Relaxed structures from a DFT study of these cases:
- the reaction Ru(EtCp)2 → Ru(EtCp)* + EtCp* (Ru(EtCp)2 = bis(ethylcyclopentadienyl)ruthenium) on hydroxylated monoclinic ZrO2(-111), with 4.5 bridging OH per nm²
- the reaction O-H* + Ru(EtCp)2 → O-Ru(EtCp)* + EtCpH (Ru(EtCp)2 = bis(ethylcyclopentadienyl)ruthenium) on hydroxylated monoclinic ZrO2(-111), with 4.5 bridging OH per nm²
- bis(ethylcyclopentadienyl)ruthenium adsorbed on hydroxylated monoclinic ZrO2(-111), with 4.5 bridging OH per nm²

They can include metastable forms and reference structures, such as a clean host or a free molecule. Learned potentials proposed many of the starting structures, and made any amorphous part.

A slab (C14H30O78RuZr36), relaxed in r2SCAN+rVV10 with the first 45 atoms held:
159
Lattice="11.9703 0 0 -4.9808 11.1149 0 0 0 32.5" pbc="T T F"
H 0.136 2.003 6.001
H 6.455 5.707 6.001
H 0.808 9.414 6
H 7.439 2.71 6.131
H 1.79 6.416 6.131
H -3.862 10.115 6.135
O -0.314 2.757 6.399
O 6.005 6.461 6.4
O 0.357 10.167 6.4
O 7.946 3.331 6.665
O 2.297 7.037 6.664
O -3.355 10.739 6.665
O 10.665 0.424 7.316
O 5.014 4.129 7.315
O -0.636 7.834 7.316
O 4.15 0.677 7.63
O 8.146 0.699 7.563
Zr 9.684 2.355 7.648
O -1.501 4.382 7.631
O 2.496 4.404 7.561
Zr 4.033 6.059 7.648
O -3.154 8.109 7.562
O 4.819 8.087 7.63
Zr -1.617 9.764 7.648
Zr 3.741 2.632 8.046
Zr -1.91 6.337 8.046
Zr 4.411 10.042 8.046
Zr 6.226 0.108 8.101
Zr 0.575 3.813 8.1
Zr 6.894 7.518 8.101
O 1.75 2.014 8.175
O 8.07 5.719 8.178
O 2.42 9.424 8.178
Zr 0.501 0.4 8.405
Zr 6.821 4.106 8.405
Zr 1.17 7.811 8.405
O 5.89 2.14 8.743
O 0.24 5.845 8.743
O 6.559 9.55 8.743
O -0.659 2.231 9.026
O 5.661 5.936 9.027
O 0.01 9.641 9.027
O 8.57 3.07 9.241
O 2.919 6.775 9.241
O -2.731 10.48 9.24
O 3.798 3.01 9.988
O -1.852 6.721 9.986
O 4.466 10.424 9.993
O 6.69 0.196 10.324
O 1.036 3.898 10.314
O 7.351 7.609 10.318
O 0.242 0.316 10.545
O 6.561 4.018 10.545
O 0.912 7.725 10.547
Zr 5.564 2.029 10.844
Zr -0.088 5.734 10.844
Zr 6.223 9.446 10.856
O 4.248 0.463 11.009
O -1.405 4.17 11.003
O 4.913 7.874 11.018
Zr -0.283 2.34 11.167
Zr 6.036 6.046 11.166
Zr 0.39 9.751 11.17
Zr 8.62 3.561 11.258
Zr 2.967 7.257 11.263
Zr -2.679 10.966 11.258
O 9.742 1.731 11.421
O 4.09 5.427 11.413
O -1.556 9.136 11.42
Zr 8.437 0.156 11.601
Zr 2.774 3.862 11.584
Zr -2.876 7.57 11.58
O 1.779 1.873 11.882
O 8.094 5.586 11.876
O 2.448 9.283 11.89
O 7.306 1.996 12.117
O 1.648 5.692 12.111
O -3.995 9.408 12.107
O 4.541 2.878 12.442
O -1.113 6.581 12.44
O 5.211 10.299 12.461
O -0.211 2.859 13.186
O 6.09 6.527 13.193
O 0.441 10.248 13.197
O 8.989 3.688 13.39
O 3.335 7.342 13.391
O -2.302 11.073 13.395
O 8.088 0.045 13.711
O 2.45 3.752 13.692
O -3.203 7.458 13.683
Zr 1.53 1.778 14.017
Zr 7.843 5.491 14.019
Zr 2.195 9.181 14.021
O 0.267 0.183 14.253
Zr 7.762 2.091 14.311
O 6.586 3.887 14.261
Zr 2.115 5.785 14.331
O 0.934 7.584 14.259
Zr -3.54 9.496 14.313
Zr 4.599 3.257 14.382
Zr -1.053 6.967 14.378
Zr 5.264 10.675 14.428
O 9.842 1.556 14.722
Zr -1.351 3.557 14.765
O 4.186 5.214 14.814
Zr 4.971 7.243 14.778
O -1.463 8.925 14.802
O 6.519 8.879 14.813
Zr -0.679 10.946 14.788
O 5.842 1.493 14.873
O 0.189 5.196 14.871
O 3.321 1.757 15.121
O -2.333 5.474 15.125
O 3.995 9.14 15.08
O 0.386 2.552 15.76
O 6.711 6.275 15.774
O 1.068 9.97 15.768
O 8.639 3.122 16.035
O 2.988 6.842 16.039
O -2.669 10.539 16.039
H 0.882 3.177 16.299
H 7.222 6.932 16.259
H 1.6 10.608 16.259
H 1.867 0.185 16.428
H 8.183 3.873 16.433
H 2.54 7.605 16.423
H 11.361 0.708 16.771
H 8.736 1.01 17.242
C 5.735 11.077 17.221
C 9.311 0.128 17.493
H 7.135 9.404 17.702
C 6.134 9.805 17.752
H -1.188 2.902 17.903
H 4.633 7.09 18.132
C 3.884 10.071 18.177
H -1.596 4.588 18.276
C 4.99 9.173 18.331
H 2.876 9.874 18.514
C -1.186 3.663 18.687
H 7.036 7.284 18.838
C 4.924 7.798 18.92
H -0.149 3.857 18.971
Ru 5.406 11.076 19.364
H 8.91 3.098 19.587
C 6.223 7.337 19.566
H 4.112 7.773 19.653
H 0.625 1.778 19.943
C 9.962 3.182 19.877
H 6.109 6.342 19.999
C -0.235 1.322 20.407
C 10.408 1.864 20.43
H 6.528 8.029 20.354
H 10.002 3.933 20.676
C 11.728 0.066 21.086
C 9.587 0.925 21.136
H -4.371 10.535 21.23
H 8.531 1.043 21.33
C 5.416 10.933 21.539
H 5.083 10.07 22.093

A slab (C14H30O78RuZr36), relaxed in r2SCAN+rVV10 with the first 45 atoms held:
159
Lattice="11.9703 0 0 -4.9808 11.1149 0 0 0 32.5" pbc="T T F"
H 0.136 2.003 6.001
H 6.455 5.707 6.001
H 0.808 9.414 6
H 7.439 2.71 6.131
H 1.79 6.416 6.131
H -3.862 10.115 6.135
O -0.314 2.757 6.399
O 6.005 6.461 6.4
O 0.357 10.167 6.4
O 7.946 3.331 6.665
O 2.297 7.037 6.664
O -3.355 10.739 6.665
O 10.665 0.424 7.316
O 5.014 4.129 7.315
O -0.636 7.834 7.316
O 4.15 0.677 7.63
O 8.146 0.699 7.563
Zr 9.684 2.355 7.648
O -1.501 4.382 7.631
O 2.496 4.404 7.561
Zr 4.033 6.059 7.648
O -3.154 8.109 7.562
O 4.819 8.087 7.63
Zr -1.617 9.764 7.648
Zr 3.741 2.632 8.046
Zr -1.91 6.337 8.046
Zr 4.411 10.042 8.046
Zr 6.226 0.108 8.101
Zr 0.575 3.813 8.1
Zr 6.894 7.518 8.101
O 1.75 2.014 8.175
O 8.07 5.719 8.178
O 2.42 9.424 8.178
Zr 0.501 0.4 8.405
Zr 6.821 4.106 8.405
Zr 1.17 7.811 8.405
O 5.89 2.14 8.743
O 0.24 5.845 8.743
O 6.559 9.55 8.743
O -0.659 2.231 9.026
O 5.661 5.936 9.027
O 0.01 9.641 9.027
O 8.57 3.07 9.241
O 2.919 6.775 9.241
O -2.731 10.48 9.24
O 3.798 3.011 9.988
O -1.852 6.719 9.987
O 4.466 10.424 9.993
O 6.691 0.196 10.323
O 1.036 3.9 10.314
O 7.351 7.609 10.319
O 0.241 0.316 10.545
O 6.561 4.018 10.546
O 0.912 7.725 10.547
Zr 5.565 2.028 10.844
Zr -0.087 5.734 10.844
Zr 6.223 9.446 10.856
O 4.248 0.463 11.007
O -1.405 4.17 11.005
O 4.914 7.874 11.019
Zr -0.283 2.34 11.167
Zr 6.037 6.046 11.169
Zr 0.389 9.751 11.169
Zr 8.62 3.56 11.258
Zr 2.968 7.257 11.263
Zr -2.68 10.966 11.257
O 9.742 1.731 11.421
O 4.09 5.427 11.414
O -1.557 9.135 11.418
Zr 8.436 0.156 11.601
Zr 2.775 3.863 11.583
Zr -2.876 7.569 11.58
O 1.779 1.873 11.879
O 8.095 5.584 11.877
O 2.448 9.282 11.889
O 7.306 1.994 12.116
O 1.648 5.695 12.112
O -3.995 9.407 12.107
O 4.541 2.877 12.441
O -1.11 6.583 12.441
O 5.21 10.298 12.463
O -0.214 2.856 13.186
O 6.088 6.524 13.196
O 0.439 10.244 13.193
O 8.991 3.684 13.392
O 3.336 7.346 13.395
O -2.304 11.071 13.391
O 8.089 0.045 13.712
O 2.448 3.751 13.689
O -3.203 7.457 13.683
Zr 1.53 1.778 14.012
Zr 7.842 5.491 14.02
Zr 2.195 9.183 14.019
O 0.267 0.181 14.249
Zr 7.763 2.09 14.314
O 6.587 3.884 14.259
Zr 2.118 5.784 14.331
O 0.937 7.585 14.274
Zr -3.543 9.495 14.311
Zr 4.6 3.256 14.38
Zr -1.052 6.965 14.379
Zr 5.264 10.672 14.429
O 9.843 1.551 14.735
Zr -1.35 3.554 14.768
O 4.187 5.211 14.806
Zr 4.969 7.243 14.788
O -1.466 8.924 14.799
O 6.515 8.879 14.809
Zr -0.684 10.946 14.784
O 5.843 1.492 14.875
O 0.19 5.194 14.869
O 3.32 1.757 15.118
O -2.332 5.472 15.126
O 3.989 9.143 15.093
O 0.393 2.554 15.756
O 6.713 6.272 15.772
O 1.062 9.982 15.761
O 8.634 3.117 16.038
O 3.001 6.832 16.043
O -2.663 10.542 16.035
H 1.576 10.651 16.228
H 0.891 3.179 16.293
H 7.219 6.918 16.276
H 1.878 0.192 16.424
H 8.174 3.867 16.434
H 2.554 7.596 16.425
H 11.445 0.722 16.737
C 5.872 11.072 17.225
H 8.822 0.904 17.284
C 9.45 0.059 17.538
H 7.366 9.478 17.712
C 6.35 9.838 17.777
H -1.114 2.963 17.863
H 2.149 9.207 17.905
H -1.677 4.611 18.196
C 4.083 10.004 18.269
C 5.249 9.181 18.402
C -1.192 3.735 18.631
C 2.698 9.677 18.731
H -0.182 4.029 18.927
H 5.291 8.229 18.91
H 2.171 10.613 18.941
Ru 10.588 0.001 19.376
H 8.944 3.033 19.517
H 3.081 7.788 19.729
H 0.726 1.962 19.822
C 9.982 3.202 19.817
C 2.644 8.764 19.949
C -0.086 1.469 20.334
H 1.613 8.598 20.262
C 10.527 1.928 20.388
H 9.955 3.961 20.609
H 3.196 9.202 20.783
C 0.008 0.236 21.045
C 9.789 0.963 21.15
H -4.08 10.757 21.171
H 8.734 1.02 21.376
C 5.7 11.036 21.552
H 5.441 10.166 22.135

A slab (C14H30O78RuZr36), relaxed in r2SCAN+rVV10 with the first 45 atoms held:
159
Lattice="11.9703 0 0 -4.9808 11.1149 0 0 0 32.5" pbc="T T F"
H 0.136 2.003 6.001
H 6.455 5.707 6.001
H 0.808 9.414 6
H 7.439 2.71 6.131
H 1.79 6.416 6.131
H -3.862 10.115 6.135
O -0.314 2.757 6.399
O 6.005 6.461 6.4
O 0.357 10.167 6.4
O 7.946 3.331 6.665
O 2.297 7.037 6.664
O -3.355 10.739 6.665
O 10.665 0.424 7.316
O 5.014 4.129 7.315
O -0.636 7.834 7.316
O 4.15 0.677 7.63
O 8.146 0.699 7.563
Zr 9.684 2.355 7.648
O -1.501 4.382 7.631
O 2.496 4.404 7.561
Zr 4.033 6.059 7.648
O -3.154 8.109 7.562
O 4.819 8.087 7.63
Zr -1.617 9.764 7.648
Zr 3.741 2.632 8.046
Zr -1.91 6.337 8.046
Zr 4.411 10.042 8.046
Zr 6.226 0.108 8.101
Zr 0.575 3.813 8.1
Zr 6.894 7.518 8.101
O 1.75 2.014 8.175
O 8.07 5.719 8.178
O 2.42 9.424 8.178
Zr 0.501 0.4 8.405
Zr 6.821 4.106 8.405
Zr 1.17 7.811 8.405
O 5.89 2.14 8.743
O 0.24 5.845 8.743
O 6.559 9.55 8.743
O -0.659 2.231 9.026
O 5.661 5.936 9.027
O 0.01 9.641 9.027
O 8.57 3.07 9.241
O 2.919 6.775 9.241
O -2.731 10.48 9.24
O 3.797 3.01 9.989
O -1.853 6.72 9.985
O 4.467 10.425 9.988
O 6.687 0.196 10.32
O 1.036 3.899 10.316
O 7.352 7.606 10.315
O 0.241 0.317 10.545
O 6.562 4.019 10.546
O 0.91 7.725 10.545
Zr 5.563 2.031 10.845
Zr -0.087 5.734 10.842
Zr 6.229 9.442 10.845
O 4.246 0.465 11.011
O -1.405 4.169 11.009
O 4.915 7.873 11.013
Zr -0.281 2.341 11.172
Zr 6.035 6.045 11.17
Zr 0.386 9.75 11.169
Zr 8.62 3.558 11.262
Zr 2.968 7.259 11.263
Zr -2.682 10.972 11.264
O 9.744 1.727 11.427
O 4.092 5.428 11.419
O -1.559 9.14 11.422
Zr 8.426 0.158 11.588
Zr 2.774 3.861 11.587
Zr -2.877 7.572 11.577
O 1.774 1.876 11.888
O 8.095 5.582 11.882
O 2.446 9.282 11.885
O 7.305 1.997 12.116
O 1.651 5.697 12.11
O -3.998 9.407 12.106
O 4.547 2.882 12.443
O -1.116 6.591 12.429
O 5.203 10.286 12.442
O -0.213 2.858 13.196
O 6.09 6.536 13.198
O 0.447 10.251 13.195
O 8.997 3.671 13.399
O 3.342 7.356 13.398
O -2.305 11.078 13.401
O 8.092 0.045 13.692
O 2.457 3.753 13.688
O -3.207 7.464 13.681
Zr 1.528 1.786 14.041
Zr 7.844 5.492 14.023
Zr 2.196 9.186 14.023
O 0.266 0.167 14.229
Zr 7.773 2.087 14.326
O 6.596 3.885 14.27
Zr 2.112 5.785 14.332
O 0.938 7.591 14.261
Zr -3.535 9.495 14.318
Zr 4.607 3.262 14.382
Zr -1.054 6.971 14.364
Zr 5.26 10.667 14.383
O 9.829 1.517 14.787
Zr -1.339 3.565 14.773
O 0.172 5.21 14.809
O 4.191 5.218 14.809
Zr 4.968 7.241 14.791
O -1.458 8.932 14.782
Zr -0.675 10.949 14.785
O 5.854 1.492 14.877
O 6.517 8.895 14.862
O 3.337 1.758 15.124
O -2.335 5.486 15.122
O 3.992 9.165 15.114
O 0.388 2.59 15.709
O 6.714 6.274 15.77
O 1.065 9.973 15.77
O 8.669 3.146 16.047
O 2.99 6.842 16.035
O -2.651 10.531 16.046
H 7.224 6.925 16.264
H 1.58 10.617 16.267
H 11.699 0.037 16.437
H 8.22 3.908 16.433
H 2.538 7.6 16.424
H 1.903 0.113 16.562
H 0.396 2.181 16.593
H 1.214 4.388 17.146
H 2.691 2.225 17.36
C 11.336 0.063 17.455
H 9.896 1.786 17.466
H -0.767 5.717 17.812
H -1.138 3.987 17.917
C 10.431 1.021 18.013
C 0.957 4.464 18.204
C -0.525 4.791 18.336
C 2.28 2.219 18.362
H 7.47 9.476 18.387
C 6.777 10.297 18.495
H 1.552 5.292 18.606
C 1.386 3.206 18.895
Ru 0.424 1.207 18.985
H 3.207 0.399 19.28
C 10.292 0.738 19.408
C 2.567 1.263 19.381
H -0.824 4.908 19.38
C 6.131 10.714 19.698
H 9.317 2.508 20.028
H 8.369 1.052 20.237
C 9.38 1.464 20.347
C 1.119 2.84 20.252
C 1.85 1.648 20.554
H 6.254 10.255 20.667
H 0.491 3.387 20.938
H 1.855 1.129 21.501
C 9.799 1.385 21.809
H 10.817 1.757 21.939
H 9.77 0.357 22.176
H 9.132 1.976 22.437

A slab (C14H30O78RuZr36), relaxed in r2SCAN+rVV10 with the first 45 atoms held:
159
Lattice="11.9703 0 0 -4.9808 11.1149 0 0 0 32.5" pbc="T T F"
H 0.136 2.003 6.001
H 6.455 5.707 6.001
H 0.808 9.414 6
H 7.439 2.71 6.131
H 1.79 6.416 6.131
H -3.862 10.115 6.135
O -0.314 2.757 6.399
O 6.005 6.461 6.4
O 0.357 10.167 6.4
O 7.946 3.331 6.665
O 2.297 7.037 6.664
O -3.355 10.739 6.665
O 10.665 0.424 7.316
O 5.014 4.129 7.315
O -0.636 7.834 7.316
O 4.15 0.677 7.63
O 8.146 0.699 7.563
Zr 9.684 2.355 7.648
O -1.501 4.382 7.631
O 2.496 4.404 7.561
Zr 4.033 6.059 7.648
O -3.154 8.109 7.562
O 4.819 8.087 7.63
Zr -1.617 9.764 7.648
Zr 3.741 2.632 8.046
Zr -1.91 6.337 8.046
Zr 4.411 10.042 8.046
Zr 6.226 0.108 8.101
Zr 0.575 3.813 8.1
Zr 6.894 7.518 8.101
O 1.75 2.014 8.175
O 8.07 5.719 8.178
O 2.42 9.424 8.178
Zr 0.501 0.4 8.405
Zr 6.821 4.106 8.405
Zr 1.17 7.811 8.405
O 5.89 2.14 8.743
O 0.24 5.845 8.743
O 6.559 9.55 8.743
O -0.659 2.231 9.026
O 5.661 5.936 9.027
O 0.01 9.641 9.027
O 8.57 3.07 9.241
O 2.919 6.775 9.241
O -2.731 10.48 9.24
O 3.798 3.015 9.986
O -1.854 6.718 9.993
O 4.468 10.42 9.989
O 6.686 0.193 10.315
O 1.031 3.904 10.318
O 7.36 7.606 10.323
O 0.241 0.313 10.545
O 6.562 4.02 10.547
O 0.911 7.726 10.546
Zr 5.563 2.029 10.844
Zr 6.233 9.438 10.845
Zr -0.096 5.741 10.855
O 4.245 0.465 11.004
O -1.406 4.169 11.019
O 4.918 7.873 11.009
Zr -0.283 2.34 11.166
Zr 6.04 6.046 11.17
Zr 0.386 9.75 11.168
Zr 8.617 3.552 11.263
Zr 2.971 7.261 11.258
Zr -2.68 10.97 11.257
O 9.741 1.722 11.413
O 4.095 5.43 11.42
O -1.559 9.141 11.421
Zr 8.425 0.157 11.584
Zr 2.774 3.864 11.58
Zr -2.864 7.565 11.601
O 1.774 1.879 11.876
O 8.098 5.577 11.89
O 2.449 9.283 11.881
O 7.298 1.987 12.111
O 1.656 5.702 12.107
O -3.995 9.405 12.117
O 4.538 2.875 12.44
O 5.211 10.288 12.443
O -1.109 6.594 12.46
O -0.231 2.819 13.193
O 6.091 6.541 13.197
O 0.458 10.267 13.187
O 8.985 3.636 13.392
O 3.349 7.368 13.395
O -2.312 11.095 13.391
O 8.1 0.046 13.691
O 2.447 3.752 13.683
O -3.212 7.454 13.711
Zr 1.522 1.785 14.019
Zr 7.845 5.475 14.021
Zr 2.2 9.187 14.016
O 0.267 0.18 14.263
Zr 7.764 2.079 14.332
O 6.584 3.877 14.258
Zr 2.11 5.791 14.312
O 0.937 7.591 14.253
Zr -3.538 9.499 14.311
Zr 4.596 3.261 14.378
Zr -1.056 6.968 14.427
Zr 5.268 10.667 14.382
O -1.459 8.963 14.725
O 9.836 1.508 14.815
Zr -1.35 3.537 14.778
O 0.2 5.173 14.809
O 4.186 5.219 14.799
Zr 4.971 7.241 14.789
Zr -0.681 10.965 14.767
O 5.838 1.49 14.87
O 6.511 8.901 14.874
O 3.317 1.768 15.125
O -2.325 5.434 15.081
O 3.991 9.168 15.122
O 0.391 2.571 15.774
O 6.718 6.264 15.769
O 1.055 9.959 15.76
O 8.636 3.136 16.039
O 2.985 6.835 16.038
O -2.66 10.532 16.036
H 0.902 3.229 16.257
H 7.249 6.901 16.26
H 1.552 10.581 16.303
H 1.866 0.169 16.433
H 8.187 3.899 16.423
H 2.543 7.597 16.428
H 0.102 8.061 16.76
C -0.562 7.337 17.219
H -2.507 8.447 17.25
C -1.958 7.55 17.502
H 0.789 5.622 17.698
C -0.199 6.055 17.753
H -0.52 10.294 17.906
H 10.198 3.388 18.163
C -2.435 6.395 18.195
H 4.06 0.864 18.29
C -1.358 5.462 18.345
H 8.525 6.233 18.544
C -0.493 11.056 18.687
H 5.533 0.138 18.936
H 0.628 3.5 18.875
C -1.464 4.095 18.945
Ru -0.868 7.356 19.364
C -0.181 3.602 19.602
H 9.692 4.102 19.676
H -2.335 10.494 19.655
H 1.358 9.167 19.873
C -1.274 10.575 19.906
H -0.333 2.624 20.058
H 0.149 4.301 20.373
C 0.514 8.709 20.366
C -0.811 9.253 20.437
H 3.779 0.208 20.705
C 0.528 7.45 21.038
H 1.384 6.802 21.149
C -1.609 8.312 21.166
H -2.658 8.429 21.396
C -0.787 7.202 21.535
H -1.102 6.336 22.096

A slab (C14H30O78RuZr36), relaxed in r2SCAN+rVV10 with the first 45 atoms held:
159
Lattice="11.9703 0 0 -4.9808 11.1149 0 0 0 32.5" pbc="T T F"
H 0.136 2.003 6.001
H 6.455 5.707 6.001
H 0.808 9.414 6
H 7.439 2.71 6.131
H 1.79 6.416 6.131
H -3.862 10.115 6.135
O -0.314 2.757 6.399
O 6.005 6.461 6.4
O 0.357 10.167 6.4
O 7.946 3.331 6.665
O 2.297 7.037 6.664
O -3.355 10.739 6.665
O 10.665 0.424 7.316
O 5.014 4.129 7.315
O -0.636 7.834 7.316
O 4.15 0.677 7.63
O 8.146 0.699 7.563
Zr 9.684 2.355 7.648
O -1.501 4.382 7.631
O 2.496 4.404 7.561
Zr 4.033 6.059 7.648
O -3.154 8.109 7.562
O 4.819 8.087 7.63
Zr -1.617 9.764 7.648
Zr 3.741 2.632 8.046
Zr -1.91 6.337 8.046
Zr 4.411 10.042 8.046
Zr 6.226 0.108 8.101
Zr 0.575 3.813 8.1
Zr 6.894 7.518 8.101
O 1.75 2.014 8.175
O 8.07 5.719 8.178
O 2.42 9.424 8.178
Zr 0.501 0.4 8.405
Zr 6.821 4.106 8.405
Zr 1.17 7.811 8.405
O 5.89 2.14 8.743
O 0.24 5.845 8.743
O 6.559 9.55 8.743
O -0.659 2.231 9.026
O 5.661 5.936 9.027
O 0.01 9.641 9.027
O 8.57 3.07 9.241
O 2.919 6.775 9.241
O -2.731 10.48 9.24
O 3.79 2.993 10.001
O -1.843 6.721 9.987
O 4.456 10.423 9.982
O 6.679 0.202 10.31
O 1.04 3.89 10.334
O 7.344 7.59 10.302
O 0.247 0.326 10.54
O 6.561 4.016 10.546
O 0.914 7.719 10.541
Zr 5.556 2.028 10.849
Zr 6.223 9.443 10.845
Zr -0.087 5.735 10.857
O 4.243 0.461 11.042
O -1.397 4.176 11.03
O 4.919 7.874 11.05
Zr 0.401 9.739 11.129
Zr -0.282 2.336 11.178
Zr 6.041 6.035 11.168
Zr 8.618 3.569 11.261
Zr 2.973 7.248 11.259
Zr -2.689 10.951 11.281
O 9.731 1.751 11.398
O 4.078 5.416 11.399
O -1.539 9.139 11.441
Zr 8.43 0.176 11.583
Zr 2.774 3.849 11.612
Zr -2.877 7.572 11.564
O 1.775 1.846 11.929
O 8.107 5.592 11.881
O 2.461 9.279 11.869
O -4.003 9.395 12.048
O 7.301 2.004 12.121
O 1.651 5.691 12.127
O 5.228 10.399 12.41
O 4.552 2.883 12.47
O -1.092 6.613 12.452
O 0.494 10.278 13.144
O -0.236 2.79 13.217
O 6.063 6.413 13.187
O 8.978 3.684 13.4
O 3.333 7.356 13.397
O -2.38 11.017 13.483
O 8.09 0.041 13.686
O 2.434 3.728 13.721
O -3.167 7.469 13.66
Zr 7.818 5.497 14.039
Zr 2.234 9.173 14.017
Zr 1.497 1.75 14.071
Zr 7.798 2.103 14.327
Zr 2.094 5.785 14.336
O 0.915 7.623 14.254
Zr 4.591 3.248 14.414
O 6.593 3.882 14.363
Zr -1.07 7.024 14.394
O 6.329 8.819 14.421
Zr -3.626 9.4 14.383
Zr 5.24 10.658 14.377
O 0.279 0.131 14.514
Zr -0.563 10.96 14.665
O 9.823 1.539 14.755
Zr -1.354 3.581 14.796
O 0.157 5.249 14.832
O 4.171 5.194 14.816
Zr 4.964 7.242 14.774
O 5.862 1.484 14.86
O -1.478 9.069 14.955
O 3.32 1.682 15.142
O -2.328 5.508 15.112
O 3.961 9.188 15.162
O 6.756 6.426 15.739
O 1.095 9.985 15.742
O 0.364 2.625 15.761
O 8.722 3.164 16.049
O 2.965 6.84 16.023
H 7.273 7.17 16.122
H 1.617 10.638 16.22
O -3.844 8.847 16.317
H 2.513 7.587 16.432
H 0.848 3.027 16.487
H 8.283 3.923 16.452
H 1.317 0.358 16.902
H -3.171 9.054 16.984
H 6.336 9.912 17.129
H 10.752 0.489 17.201
H -0.897 8.498 17.175
H -2.93 6.835 17.604
H 3.586 1.59 17.696
C 5.781 10.642 17.727
H 4.75 10.297 17.831
C 1.631 0.524 17.921
C -0.996 8.635 18.243
C 2.823 1.188 18.346
H 7.159 8.065 18.63
C -2.961 6.966 18.689
H 0.728 9.988 18.703
H 6.949 6.33 18.891
C 0.857 0.181 19.072
H -2.587 6.027 19.117
C 7.571 7.192 19.137
C -1.997 8.046 19.082
C -0.131 9.435 19.05
C 6.428 10.8 19.102
Ru -2.122 10.285 19.177
H 10.827 0.409 19.684
H 6.369 9.859 19.653
C 2.803 1.244 19.772
C 1.602 0.61 20.216
H 7.509 7.361 20.215
H 3.561 1.683 20.403
C -1.755 8.517 20.411
C -0.599 9.357 20.397
H 1.282 0.507 21.243
H -2.331 8.255 21.286
H -0.163 9.851 21.251

A slab (C14H30O78RuZr36), relaxed in r2SCAN+rVV10 with the first 45 atoms held:
159
Lattice="11.9703 0 0 -4.9808 11.1149 0 0 0 32.5" pbc="T T F"
H 0.136 2.003 6.001
H 6.455 5.707 6.001
H 0.808 9.414 6
H 7.439 2.71 6.131
H 1.79 6.416 6.131
H -3.862 10.115 6.135
O -0.314 2.757 6.399
O 6.005 6.461 6.4
O 0.357 10.167 6.4
O 7.946 3.331 6.665
O 2.297 7.037 6.664
O -3.355 10.739 6.665
O 10.665 0.424 7.316
O 5.014 4.129 7.315
O -0.636 7.834 7.316
O 4.15 0.677 7.63
O 8.146 0.699 7.563
Zr 9.684 2.355 7.648
O -1.501 4.382 7.631
O 2.496 4.404 7.561
Zr 4.033 6.059 7.648
O -3.154 8.109 7.562
O 4.819 8.087 7.63
Zr -1.617 9.764 7.648
Zr 3.741 2.632 8.046
Zr -1.91 6.337 8.046
Zr 4.411 10.042 8.046
Zr 6.226 0.108 8.101
Zr 0.575 3.813 8.1
Zr 6.894 7.518 8.101
O 1.75 2.014 8.175
O 8.07 5.719 8.178
O 2.42 9.424 8.178
Zr 0.501 0.4 8.405
Zr 6.821 4.106 8.405
Zr 1.17 7.811 8.405
O 5.89 2.14 8.743
O 0.24 5.845 8.743
O 6.559 9.55 8.743
O -0.659 2.231 9.026
O 5.661 5.936 9.027
O 0.01 9.641 9.027
O 8.57 3.07 9.241
O 2.919 6.775 9.241
O -2.731 10.48 9.24
O 3.797 3.014 9.989
O -1.853 6.715 9.99
O 4.467 10.425 9.985
O 6.683 0.197 10.316
O 1.036 3.901 10.32
O 7.356 7.604 10.316
O 0.241 0.314 10.545
O 6.561 4.021 10.546
O 0.911 7.724 10.546
Zr 5.56 2.032 10.845
Zr -0.088 5.736 10.845
Zr 6.233 9.439 10.843
O 4.245 0.463 11.013
O -1.404 4.169 11.011
O 4.915 7.874 11.008
Zr -0.283 2.34 11.17
Zr 6.039 6.046 11.171
Zr 0.384 9.75 11.17
Zr 8.619 3.562 11.264
Zr 2.97 7.264 11.26
Zr -2.682 10.963 11.263
O 9.741 1.73 11.422
O 4.093 5.432 11.426
O -1.559 9.133 11.418
Zr 8.423 0.161 11.577
Zr 2.776 3.863 11.588
Zr -2.876 7.565 11.588
O 1.777 1.872 11.885
O 8.093 5.581 11.89
O 2.443 9.287 11.881
O 7.303 1.998 12.109
O 1.654 5.701 12.115
O -3.999 9.402 12.11
O 4.537 2.879 12.444
O -1.105 6.584 12.445
O 5.204 10.295 12.429
O -0.224 2.838 13.196
O 6.106 6.564 13.193
O 0.439 10.24 13.198
O 8.995 3.669 13.402
O 3.343 7.377 13.397
O -2.308 11.062 13.398
O 8.092 0.051 13.68
O 2.44 3.748 13.691
O -3.195 7.457 13.689
Zr 1.526 1.776 14.024
Zr 7.847 5.492 14.044
Zr 2.192 9.195 14.022
O 6.59 3.871 14.247
O 0.268 0.181 14.261
Zr 7.77 2.083 14.314
Zr 2.117 5.79 14.32
O 0.941 7.589 14.267
Zr -3.539 9.49 14.331
Zr 4.594 3.257 14.385
Zr -1.049 6.965 14.386
Zr 5.265 10.674 14.365
O 9.84 1.52 14.779
Zr -1.346 3.541 14.788
O 4.176 5.224 14.777
Zr 4.979 7.271 14.769
O -1.46 8.923 14.807
O 6.493 8.913 14.803
Zr -0.683 10.946 14.791
O 5.849 1.482 14.857
O 0.2 5.196 14.878
O 3.324 1.755 15.115
O -2.319 5.463 15.129
O 3.984 9.188 15.122
O 6.696 6.295 15.71
O 0.393 2.561 15.771
O 1.063 9.977 15.77
O 8.669 3.123 16.047
O 3.004 6.842 16.045
O -2.663 10.545 16.036
H 0.91 3.196 16.279
H 1.573 10.632 16.26
H 1.866 0.187 16.426
H 2.553 7.601 16.434
H 6.149 3.554 16.523
H 8.254 3.844 16.539
H 6.653 5.859 16.579
H 4.245 5.368 17.23
H 6.264 8.62 17.439
C 5.69 3.665 17.494
H 8.077 7.02 17.582
C 4.717 4.642 17.877
H 4.885 7.631 17.949
C 5.527 8.471 18.231
H 4.906 9.368 18.277
H 9.431 4.867 18.453
C 7.961 6.554 18.549
C 5.996 2.866 18.637
H 1.785 4.923 18.574
H 6.703 2.051 18.669
C 8.689 5.417 19.014
Ru 6.55 4.935 19.055
C 4.42 4.456 19.26
C 1.967 4.743 19.636
C 7.089 6.999 19.594
C 6.195 8.199 19.575
C 5.21 3.355 19.725
H 1.846 3.674 19.823
H 3.47 6.278 19.799
H 6.789 9.075 19.863
C 3.374 5.21 20.017
H 1.205 5.279 20.204
C 8.279 5.151 20.355
H 5.435 8.078 20.352
H 5.213 2.969 20.734
C 7.296 6.126 20.71
H 8.643 4.355 20.985
H 3.538 5.088 21.091
H 6.783 6.195 21.658
